Relaxed structures from a DFT study of an O vacancy near the interface of amorphous HfO2 on amorphous InGa3Zn2O8

They can include metastable forms and reference structures, such as a clean host or a free molecule. Learned potentials proposed many of the starting structures, and made any amorphous part.

A periodic cell (Ga30Hf40In10O159Zn20), relaxed in r2SCAN:
259
Lattice="11 0 0 0 11 0 0 0 25.96" pbc="T T T"
O 8.157 1.264 0.034
Ga 0.86 4.87 0.177
O 5.767 8.786 0.296
O 0.689 1.29 0.42
Ga 1.674 9.3 0.452
O 4.136 0.015 0.642
O 0.51 7.878 0.591
O 4.36 5.735 0.754
O 10.019 5.769 0.78
O 3.243 8.353 0.892
Zn 4.716 1.854 1.028
In 9.682 2.416 1.165
O 7.827 9.679 1.308
Zn 7.375 0.56 1.692
O 7.207 5.966 1.703
Zn 7.014 7.918 1.698
O 1.557 5.413 1.825
Ga 4.574 9.58 1.829
In 9.861 9.802 1.896
O 1.002 10.263 1.929
Zn 5.653 4.78 2.017
Ga 1.397 1.26 2.166
Ga 0.151 6.912 2.21
O 3.128 1.893 2.273
O 5.684 2.857 2.38
O 9.281 0.793 2.471
O 8.553 3.602 2.48
In 3.242 6.71 2.49
O 9.41 7.765 2.452
O 0.347 2.793 2.581
Ga 8.826 5.424 2.622
O 5.171 7.928 2.805
O 5.884 10.998 2.869
O 1.487 7.808 3.15
Ga 0.84 4.354 3.379
O 3.447 9.925 3.362
Zn 3.603 3.278 3.506
O 4.359 5.086 3.498
O 10.528 5.608 3.486
Zn 7.227 2.772 3.59
Zn 4.087 0.684 3.684
Ga 1.573 9.616 3.714
O 1.25 0.623 4.06
O 10.147 9.785 4.156
O 8.11 6.081 4.294
Ga 6.779 10.622 4.449
In 10.108 1.002 4.504
In 9.003 8.006 4.52
O 2.149 4.273 4.632
Ga 5.33 7.865 4.653
O 7.012 8.835 4.663
O 3.368 7.046 4.847
O 7.964 1.025 4.878
O 3.739 1.939 5.1
O 6.538 3.557 5.172
Ga 3.668 5.278 5.293
Ga 7.144 5.205 5.549
O 1.63 9.379 5.594
O 5.711 6.368 5.692
O 5.849 0.222 5.93
In 1.925 1.191 6.003
Zn 5.007 2.867 6.237
Ga 2.724 8.094 6.198
Ga 10.506 3.274 6.34
O 9.752 7.853 6.441
O 4.559 8.688 6.372
O 10.842 0.35 6.606
Zn 10.923 9.383 6.569
Ga 7.456 1.143 6.726
O 4.064 4.497 6.915
O 10.595 5.001 7.143
Ga 4.782 10.367 7.13
O 1.113 2.678 7.213
O 7.918 5.218 7.251
O 3.081 0.039 7.384
Zn 5.631 7.249 7.406
O 9.045 2.314 7.451
Ga 9.319 6.423 7.489
O 6.275 2.288 7.587
O 2.059 7.294 7.69
O 8.296 10.749 7.741
Zn 1.036 5.64 8.146
Ga 9.876 0.703 8.171
O 7.315 7.656 8.242
In 7.731 3.584 8.623
O 0.463 9.698 8.586
O 5.78 10.404 8.645
Ga 7.466 9.409 8.84
Ga 4.238 4.639 8.853
O 4.55 6.611 8.909
Ga 2.201 10.314 8.862
Zn 1.722 2.639 8.965
O 10.252 6.777 9.131
Zn 5.47 1.512 9.208
O 3.766 2.842 9.157
Ga 2.833 7.343 9.44
O 3.465 9.138 9.526
O 6.073 4.593 9.63
O 2.372 5.417 9.601
O 1.924 0.751 9.929
Ga 10.747 8.576 9.879
O 9.91 0.998 10.01
O 7.199 2.031 10.063
In 6.388 6.666 10.139
O 9.014 9.27 10.084
O 8.902 4.127 10.415
O 6.477 8.868 10.516
Ga 9.594 5.837 10.637
O 1.325 7.801 10.605
Ga 4.871 9.871 10.638
O 1.166 3.115 10.744
O 4.827 0.695 10.812
Ga 8.327 0.947 11.017
Zn 0.473 0.391 11.11
In 3.273 1.99 11.177
O 8.211 6.847 11.171
Ga 1.861 4.776 11.419
Zn 7.197 3.5 11.473
O 3.579 4.028 11.685
O 10.991 5.299 11.699
Ga 8.03 8.796 11.669
O 5.142 6.674 11.836
O 0.12 9.61 11.918
In 10.265 3.157 12.021
O 7.82 10.673 12.23
O 4.471 9.326 12.342
O 8.325 2.135 12.503
Ga 4.776 5.068 12.516
Ga 1.135 8.059 12.498
O 10.971 1.303 12.785
O 2.134 6.342 12.835
O 2.802 0.95 12.923
O 6.301 4.154 12.976
Zn 5.708 8.068 13.14
O 1.317 3.724 13.306
O 10.605 7.383 13.424
O 7.609 8.246 13.357
Zn 10.384 10.447 13.475
Zn 3.48 10.242 13.593
O 9.737 4.199 13.864
Hf 0.285 5.511 13.882
Hf 7.455 0.842 14.088
Hf 1.536 1.932 14.092
O 2.111 8.63 14.087
O 4.364 5.253 14.381
Zn 8.938 7.447 14.486
O 5.739 2.061 14.718
Hf 3.211 6.926 14.698
O 8.969 10.72 14.764
O 4.949 7.959 14.944
Hf 5.846 4.054 15.022
O 0.607 10.92 15.075
O 6.156 10.645 15.244
O 8.452 2.166 15.372
O 1.715 5.642 15.374
O 2.985 2.386 15.516
O 3.375 10.564 15.503
O 7.427 5.076 15.641
O 0.301 2.358 15.699
O 10.151 5.943 15.666
Hf 9.243 4.076 15.881
Hf 9.968 0.915 16.121
Hf 4.628 1.009 16.109
O 7.989 7.921 16.104
Hf 1.628 9.504 16.113
Hf 6.191 8.887 16.377
O 2.724 7.667 16.602
O 0.048 8.16 16.659
O 5.479 4.013 17.042
Hf 0.763 6.258 17.068
Hf 1.844 3.024 17.153
O 0.009 4.138 17.173
O 5.514 7.218 17.543
O 10.185 10.436 17.494
O 5.999 1.252 17.6
Hf 9.183 8.577 17.637
O 8.492 4.344 17.826
Hf 6.846 5.639 17.783
O 7.546 9.768 17.822
O 3.556 1.933 17.9
O 9.549 1.885 17.917
O 4.99 9.748 17.893
O 2.257 10.079 17.874
O 2.253 4.86 18.018
Hf 3.713 8.125 18.43
O 1.099 1.735 18.493
O 8.251 6.946 18.637
Hf 5.335 2.867 18.803
O 10.798 5.813 18.89
Hf 10.073 3.695 18.987
O 1.683 7.553 18.998
Hf 6.446 10.947 19.177
Hf 10.114 0.441 19.265
Hf 2.736 0.51 19.29
O 6.148 4.809 19.466
O 10.154 8.515 19.481
O 3.877 6.492 19.686
O 6.977 2.169 19.82
Hf 1.815 5.651 19.907
O 4.696 0.945 19.979
O 3.304 9.45 20.101
O 0.845 10.811 20.145
O 8.381 10.826 20.108
O 0.803 3.896 20.291
Hf 9.481 6.658 20.258
O 9.927 2.101 20.48
O 4.265 3.447 20.458
O 9.012 4.655 20.545
Hf 1.002 8.814 20.537
O 6.177 9.669 20.812
O 2.424 1.602 21.124
Hf 4.768 5.338 21.19
Hf 7.593 3.332 21.341
O 0.369 6.79 21.264
Hf 0.629 2.299 21.546
O 8.225 7.622 21.527
O 2.671 5.579 21.73
Hf 8.124 9.633 21.777
Hf 4.418 9.06 21.862
O 10.314 9.553 21.856
Hf 4.251 2.013 22.014
O 6.696 4.999 22.067
O 5.261 7.168 22.054
O 2.296 8.424 22.126
O 6.254 2.17 22.549
O 4.342 10.965 22.52
O 4.271 3.986 22.932
O 8.698 2.819 22.961
O 0.549 3.462 23.146
Hf 1.609 6.736 23.055
Hf 7.099 6.816 23.11
O 0.427 0.957 23.228
O 6.871 8.861 23.337
O 8.67 10.637 23.496
O 9.004 6.013 23.582
Hf 10.735 10.126 23.735
O 0.239 8.136 23.834
O 3.21 1.678 24.016
Hf 9.734 4.215 23.985
O 4.162 8.884 24.002
O 3.095 6.318 24.38
Hf 7.057 2.161 24.49
O 0.386 5.732 24.523
O 5.82 6.02 24.613
Hf 3.985 10.825 24.562
Hf 1.325 2.103 24.709
O 6.111 0.251 24.752
Hf 4.121 4.455 24.831
O 1.841 10.275 24.868
Hf 7.559 9.745 25.126
O 8.057 3.891 25.176
Hf 10.026 7.293 25.228
O 7.978 7.559 25.243
O 5.415 2.971 25.434
Hf 4.49 7.451 25.397
O 2.331 3.796 25.497
O 9.742 9.511 25.496
O 10.714 3.412 25.591
Zn 7.417 5.569 25.799

A periodic cell (Ga30Hf40In10O159Zn20, charge +2), relaxed in r2SCAN:
259
Lattice="11 0 0 0 11 0 0 0 25.96" pbc="T T T"
O 8.093 1.183 0.022
Ga 0.86 4.809 0.088
O 5.689 8.741 0.268
O 0.577 1.199 0.377
Ga 1.638 9.231 0.395
O 0.443 7.829 0.568
O 4.099 10.971 0.636
O 4.28 5.705 0.738
O 9.897 5.73 0.723
O 3.189 8.282 0.878
Zn 4.616 1.833 0.995
In 9.577 2.317 1.125
O 7.765 9.591 1.243
O 7.119 5.906 1.642
Zn 7.309 0.446 1.656
Zn 6.952 7.86 1.659
In 9.833 9.677 1.714
O 1.469 5.316 1.766
Ga 4.51 9.509 1.789
Zn 5.568 4.723 1.919
O 0.969 10.175 1.88
Ga 1.304 1.163 2.111
O 3.008 1.854 2.227
Ga 0.086 6.833 2.156
O 9.22 0.605 2.433
O 5.518 2.837 2.415
O 9.346 7.7 2.397
O 8.45 3.532 2.454
Ga 8.745 5.37 2.505
In 3.183 6.673 2.456
O 0.133 2.603 2.604
O 5.194 7.919 2.808
O 5.865 10.989 2.893
Ga 0.664 4.228 3.191
O 1.438 7.67 3.162
O 3.374 9.855 3.325
O 4.26 5.055 3.417
O 10.425 5.523 3.402
Zn 3.541 3.203 3.521
Zn 4.027 0.629 3.567
Zn 7.086 2.813 3.579
Ga 1.47 9.496 3.671
O 1.152 0.557 4.011
O 10.327 9.552 4.073
O 8.061 6.056 4.228
In 10.05 0.622 4.407
O 1.923 3.969 4.442
Ga 6.802 10.67 4.449
In 9.052 7.903 4.477
Ga 5.409 7.976 4.648
O 7.093 8.881 4.668
O 8.016 1.072 4.858
O 3.498 7.102 4.857
O 3.714 1.804 5.065
O 6.387 3.686 5.154
Ga 4.272 5.443 5.2
Ga 7.328 5.163 5.598
O 1.682 9.403 5.598
O 5.841 6.388 5.745
In 1.951 0.854 5.941
O 5.915 0.267 5.953
Ga 2.816 8.13 6.219
Zn 4.886 2.798 6.255
Ga 1.785 4.123 6.272
O 9.714 7.933 6.449
O 4.691 8.701 6.401
O 10.797 0.356 6.491
O 3.683 4.423 6.561
Ga 7.469 1.218 6.741
Zn 10.988 9.356 6.66
O 0.562 5.29 6.782
O 1.495 2.509 7.106
Ga 4.881 10.39 7.157
O 8.129 5.272 7.275
O 8.927 2.289 7.388
O 3.152 10.92 7.424
Zn 5.601 7.251 7.489
O 6.228 2.389 7.563
Ga 8.964 6.88 7.709
O 8.319 10.74 7.7
O 2.237 7.641 7.863
Ga 9.851 0.814 8.076
Zn 1.001 6.102 8.349
O 7.348 7.734 8.251
In 7.824 3.596 8.619
O 0.499 9.777 8.607
O 5.824 10.473 8.696
Zn 1.786 2.598 8.936
Ga 7.494 9.528 8.883
Ga 2.284 10.256 8.922
O 4.652 6.575 9.027
O 10.24 6.836 9.109
Zn 5.503 1.591 9.204
O 3.831 2.909 9.158
Ga 4.252 4.658 9.559
Ga 2.97 7.43 9.602
O 2.426 5.575 9.764
O 3.556 9.2 9.765
O 1.996 0.755 9.916
O 9.949 1.054 9.942
O 6.194 4.625 9.857
O 7.25 2.056 10.017
Ga 10.799 8.786 10.018
O 9.025 9.324 10.084
In 6.425 6.728 10.3
O 8.971 4.158 10.392
O 6.526 8.909 10.533
Ga 9.641 5.866 10.635
O 1.325 7.858 10.634
O 1.298 3.145 10.717
Ga 4.976 9.992 10.76
O 4.906 0.818 10.851
Ga 8.378 1.003 10.994
Zn 0.505 0.507 11.072
In 3.278 2.012 11.194
O 8.288 6.909 11.172
Zn 7.17 3.537 11.461
O 3.759 4.177 11.501
Ga 1.885 4.818 11.501
O 0.008 5.309 11.704
Ga 8.082 8.863 11.7
O 5.109 6.79 11.925
O 0.114 9.674 11.868
In 10.244 3.205 12.017
O 7.878 10.722 12.21
O 8.314 2.188 12.476
Ga 1.147 8.094 12.522
O 4.7 9.532 12.492
Ga 4.829 5.163 12.612
O 10.985 1.371 12.744
O 2.156 6.364 12.845
O 2.797 0.97 12.92
O 6.336 4.218 13.014
O 1.427 3.78 13.258
Zn 5.786 8.155 13.252
O 10.633 7.415 13.422
O 7.687 8.267 13.368
Zn 10.374 10.524 13.441
Zn 3.485 10.278 13.647
O 9.795 4.193 13.872
Hf 0.295 5.542 13.896
Hf 7.434 0.867 14.088
Hf 1.553 1.977 14.093
O 2.145 8.669 14.059
O 4.335 5.247 14.418
Zn 8.971 7.455 14.54
O 5.725 2.072 14.708
Hf 3.21 6.954 14.724
O 8.96 10.754 14.743
O 4.95 7.959 14.984
O 0.6 10.939 15.031
Hf 5.838 4.051 15.058
O 6.155 10.659 15.254
O 8.437 2.194 15.355
O 1.704 5.666 15.382
O 2.989 2.418 15.506
O 3.345 10.586 15.544
O 10.126 5.971 15.648
O 0.31 2.369 15.681
O 7.412 5.095 15.654
Hf 9.224 4.098 15.889
Hf 9.96 0.934 16.106
Hf 4.619 1.019 16.119
O 7.963 7.933 16.119
Hf 1.586 9.529 16.129
Hf 6.178 8.913 16.418
O 2.699 7.7 16.596
O 0.023 8.166 16.643
O 5.455 4.022 17.051
Hf 0.748 6.274 17.084
Hf 1.832 3.035 17.153
O 10.989 4.152 17.153
O 10.188 10.445 17.465
O 5.985 1.264 17.599
O 5.494 7.234 17.566
Hf 9.166 8.588 17.638
O 8.473 4.35 17.826
Hf 6.828 5.656 17.796
O 7.537 9.789 17.83
O 3.535 1.927 17.891
O 9.528 1.893 17.895
O 4.962 9.77 17.903
O 2.201 10.081 17.887
O 2.235 4.865 18.012
Hf 3.689 8.127 18.436
O 1.075 1.752 18.489
O 8.23 6.953 18.638
Hf 5.312 2.872 18.803
O 10.773 5.805 18.883
Hf 10.056 3.695 18.98
O 1.653 7.539 18.973
Hf 10.081 0.444 19.248
Hf 6.423 10.959 19.185
Hf 2.707 0.513 19.286
O 6.12 4.809 19.467
O 10.133 8.511 19.469
O 3.848 6.495 19.689
O 6.949 2.16 19.818
Hf 1.792 5.641 19.907
O 4.669 0.942 19.982
O 3.268 9.445 20.093
O 0.804 10.82 20.14
O 8.358 10.826 20.11
O 0.777 3.888 20.29
Hf 9.46 6.646 20.253
O 4.221 3.434 20.438
O 9.89 2.101 20.463
O 8.986 4.647 20.539
Hf 0.978 8.815 20.516
O 6.147 9.646 20.784
O 2.394 1.583 21.116
Hf 4.743 5.314 21.173
O 0.348 6.778 21.245
Hf 7.581 3.312 21.336
Hf 0.598 2.277 21.527
O 8.204 7.596 21.534
O 2.647 5.556 21.723
Hf 4.394 9.032 21.848
O 10.284 9.519 21.835
Hf 8.082 9.61 21.751
Hf 4.224 1.98 21.988
O 6.665 4.968 22.062
O 5.224 7.134 22.054
O 2.264 8.406 22.105
O 6.224 2.141 22.538
O 4.317 10.932 22.507
O 4.238 3.942 22.907
O 8.666 2.769 22.959
Hf 1.578 6.721 23.026
Hf 7.058 6.791 23.088
O 0.394 0.909 23.192
O 0.511 3.405 23.152
O 6.79 8.848 23.291
O 8.626 10.598 23.475
O 8.959 5.947 23.575
Hf 10.695 10.087 23.7
O 0.202 8.099 23.819
O 3.172 1.631 24.007
Hf 9.698 4.154 23.989
O 4.099 8.842 23.981
O 3.036 6.261 24.371
Hf 7.006 2.115 24.467
O 0.342 5.69 24.488
Hf 3.947 10.786 24.54
O 5.765 5.962 24.595
O 6.058 0.215 24.732
Hf 1.276 2.029 24.687
Hf 4.079 4.406 24.791
O 1.801 10.239 24.841
Hf 7.491 9.704 25.073
O 8.027 3.809 25.19
Hf 9.957 7.23 25.169
O 7.906 7.522 25.158
O 5.375 2.938 25.439
Hf 4.446 7.398 25.351
O 2.304 3.718 25.468
O 9.685 9.45 25.454
O 10.682 3.363 25.604
Zn 7.378 5.509 25.739

A periodic cell (Ga30Hf40In10O159Zn20, charge +1, net moment 1 μB), relaxed in r2SCAN:
259
Lattice="11 0 0 0 11 0 0 0 25.96" pbc="T T T"
O 8.137 1.266 0.053
Ga 0.848 4.838 0.144
O 5.735 8.742 0.317
O 0.645 1.276 0.43
Ga 1.67 9.303 0.431
O 0.427 7.935 0.609
O 4.121 10.978 0.635
O 10.024 5.758 0.745
O 4.313 5.737 0.791
O 3.204 8.323 0.886
Zn 4.696 1.819 1.006
In 9.69 2.353 1.166
O 7.808 9.641 1.272
Zn 7.375 0.495 1.68
O 7.162 5.92 1.698
Zn 7.013 7.887 1.709
O 1.537 5.375 1.812
Ga 4.546 9.542 1.821
In 9.874 9.701 1.757
O 1.01 10.246 1.919
Zn 5.566 4.818 2.017
Ga 1.378 1.221 2.168
Ga 0.084 6.876 2.17
O 3.114 1.824 2.279
O 9.306 0.676 2.447
O 5.615 2.9 2.399
O 9.315 7.705 2.416
O 8.536 3.541 2.464
In 3.196 6.725 2.497
O 0.329 2.755 2.617
Ga 8.771 5.373 2.61
O 5.145 7.879 2.826
O 5.86 -0.001 2.866
O 1.429 7.73 3.159
Ga 0.822 4.351 3.299
O 10.472 5.571 3.44
O 3.39 9.855 3.357
Zn 3.855 3.142 3.454
Zn 7.209 2.762 3.584
O 4.101 5.011 3.57
Zn 4.017 0.589 3.723
Ga 1.472 9.535 3.716
O 10.31 9.589 4.048
O 1.184 0.616 4.062
O 8.087 6.026 4.283
Ga 6.771 10.608 4.435
In 10.068 0.655 4.466
In 9.025 7.92 4.506
O 7.051 8.826 4.616
Ga 5.358 7.836 4.668
O 8.002 0.998 4.841
O 1.732 4.459 4.927
O 3.359 7.061 4.911
O 3.68 1.946 5.079
O 6.49 3.54 5.153
Ga 3.462 5.274 5.348
Ga 7.154 5.164 5.574
O 1.658 9.431 5.623
O 5.765 6.375 5.716
O 5.849 0.258 5.891
In 1.912 1.044 6.009
Ga 0.296 3.901 6.175
Ga 2.793 8.171 6.248
Zn 4.943 2.886 6.252
O 9.747 7.913 6.439
O 4.639 8.712 6.373
O 10.814 0.357 6.532
Ga 7.446 1.183 6.716
Zn 10.989 9.347 6.701
O 4.001 4.518 6.924
Ga 4.851 10.389 7.144
O 1.25 2.66 7.169
O 7.981 5.223 7.243
O 10.722 5.264 7.228
O 3.13 0.015 7.408
O 8.916 2.276 7.372
Zn 5.724 7.253 7.413
O 6.21 2.303 7.574
Ga 9.197 6.601 7.593
O 8.317 10.713 7.665
O 2.13 7.474 7.787
Ga 9.82 0.8 8.092
O 7.455 7.648 8.226
Zn 0.976 5.973 8.416
In 7.768 3.586 8.591
O 0.503 9.756 8.627
O 5.848 10.421 8.647
Ga 7.525 9.43 8.829
Ga 4.244 4.683 8.866
O 4.621 6.66 8.9
Ga 2.258 10.33 8.915
Zn 1.756 2.686 8.966
Zn 5.475 1.57 9.212
O 3.772 2.893 9.182
O 10.248 6.899 9.206
Ga 2.948 7.417 9.522
O 6.088 4.612 9.613
O 3.536 9.203 9.612
O 2.444 5.507 9.675
O 1.957 0.802 9.925
O 9.911 1.039 9.947
O 7.217 2.067 10.042
Ga 10.782 8.715 10.003
O 9.01 9.339 10.109
In 6.395 6.654 10.19
O 8.911 4.175 10.402
O 6.492 8.846 10.485
O 1.383 7.85 10.629
O 1.158 3.169 10.722
Ga 9.593 5.88 10.674
Ga 4.951 9.924 10.681
O 4.868 0.744 10.813
Ga 8.34 0.973 10.99
Zn 0.47 0.479 11.067
In 3.297 2.01 11.194
O 8.205 6.877 11.203
Zn 7.205 3.522 11.458
Ga 1.88 4.798 11.453
O 3.584 4.026 11.728
O 0.003 5.344 11.707
Ga 8.013 8.834 11.674
O 5.101 6.702 11.85
O 0.121 9.638 11.86
In 10.264 3.195 12.017
O 7.773 10.711 12.198
O 4.578 9.405 12.391
O 8.341 2.155 12.479
Ga 4.778 5.083 12.535
Ga 1.164 8.071 12.51
O 10.971 1.323 12.756
O 2.792 0.951 12.916
O 2.146 6.345 12.854
O 6.32 4.187 12.967
Zn 5.729 8.072 13.17
O 1.301 3.737 13.299
O 10.627 7.423 13.431
O 7.625 8.284 13.367
Zn 10.392 10.475 13.442
Zn 3.498 10.259 13.608
O 9.73 4.227 13.858
Hf 0.282 5.533 13.889
Hf 7.438 0.852 14.066
Hf 1.532 1.94 14.087
O 2.138 8.65 14.073
O 4.373 5.259 14.397
Zn 8.952 7.473 14.492
O 5.727 2.069 14.693
Hf 3.215 6.927 14.708
O 8.965 10.738 14.724
Hf 5.857 4.057 15.018
O 4.949 7.963 14.954
O 0.599 10.923 15.048
O 6.155 10.658 15.245
O 8.438 2.181 15.355
O 1.712 5.647 15.38
O 2.975 2.398 15.506
O 3.368 10.578 15.516
O 7.426 5.092 15.644
O 0.29 2.357 15.688
O 10.145 5.96 15.664
Hf 9.236 4.085 15.875
Hf 9.951 0.919 16.102
Hf 4.623 1.025 16.1
O 7.981 7.928 16.102
Hf 1.617 9.514 16.109
Hf 6.187 8.899 16.379
O 2.715 7.679 16.598
O 0.043 8.167 16.653
O 5.478 4.008 17.031
Hf 1.834 3.027 17.146
Hf 0.757 6.266 17.071
O 0 4.142 17.162
O 5.507 7.222 17.542
O 10.176 10.44 17.475
O 5.988 1.254 17.595
Hf 9.177 8.578 17.631
O 8.484 4.345 17.822
Hf 6.839 5.644 17.777
O 7.542 9.773 17.819
O 3.544 1.933 17.892
O 9.536 1.886 17.902
O 4.983 9.749 17.9
O 2.234 10.081 17.874
O 2.246 4.857 18.017
Hf 3.708 8.123 18.424
O 1.086 1.744 18.494
O 8.243 6.946 18.632
Hf 5.324 2.869 18.793
O 10.789 5.806 18.888
Hf 10.062 3.692 18.977
O 1.672 7.543 18.986
Hf 10.094 0.441 19.25
Hf 6.429 10.943 19.168
Hf 2.719 0.512 19.282
O 6.13 4.81 19.457
O 10.146 8.509 19.473
O 3.869 6.494 19.684
O 6.961 2.164 19.817
Hf 1.804 5.642 19.903
O 4.68 0.941 19.978
O 3.286 9.445 20.095
O 0.821 10.81 20.14
O 8.365 10.82 20.103
O 0.789 3.892 20.294
Hf 9.471 6.651 20.252
O 4.246 3.439 20.447
O 9.906 2.099 20.47
O 8.998 4.649 20.541
Hf 0.995 8.809 20.517
O 6.157 9.652 20.799
O 2.409 1.587 21.123
Hf 4.761 5.327 21.169
Hf 7.592 3.312 21.335
O 0.362 6.787 21.258
Hf 0.614 2.289 21.533
O 8.201 7.603 21.524
O 2.666 5.569 21.724
O 10.287 9.529 21.843
Hf 8.091 9.616 21.756
Hf 4.402 9.041 21.853
Hf 4.243 1.993 21.991
O 6.684 4.979 22.062
O 5.241 7.147 22.06
O 2.285 8.417 22.116
O 4.336 10.946 22.515
O 6.243 2.157 22.551
O 4.255 3.96 22.921
O 8.693 2.788 22.958
Hf 1.603 6.729 23.037
O 0.543 3.433 23.149
Hf 7.08 6.788 23.098
O 0.4 0.938 23.215
O 6.831 8.837 23.324
O 8.629 10.624 23.474
O 9.004 5.995 23.559
Hf 10.699 10.113 23.701
O 0.243 8.133 23.837
O 3.195 1.665 24.011
Hf 9.721 4.19 23.971
O 4.132 8.866 24.006
O 3.069 6.284 24.387
Hf 7.046 2.147 24.485
O 0.379 5.719 24.503
Hf 3.966 10.813 24.548
O 5.78 5.984 24.617
Hf 1.305 2.065 24.7
O 6.095 0.233 24.759
Hf 4.099 4.424 24.805
O 1.823 10.295 24.862
O 8.031 3.884 25.148
Hf 7.516 9.713 25.093
Hf 10 7.262 25.182
O 7.947 7.517 25.213
O 5.399 2.952 25.447
Hf 4.463 7.425 25.386
O 2.314 3.761 25.493
O 9.689 9.49 25.451
O 10.69 3.389 25.586
Zn 7.38 5.544 25.788
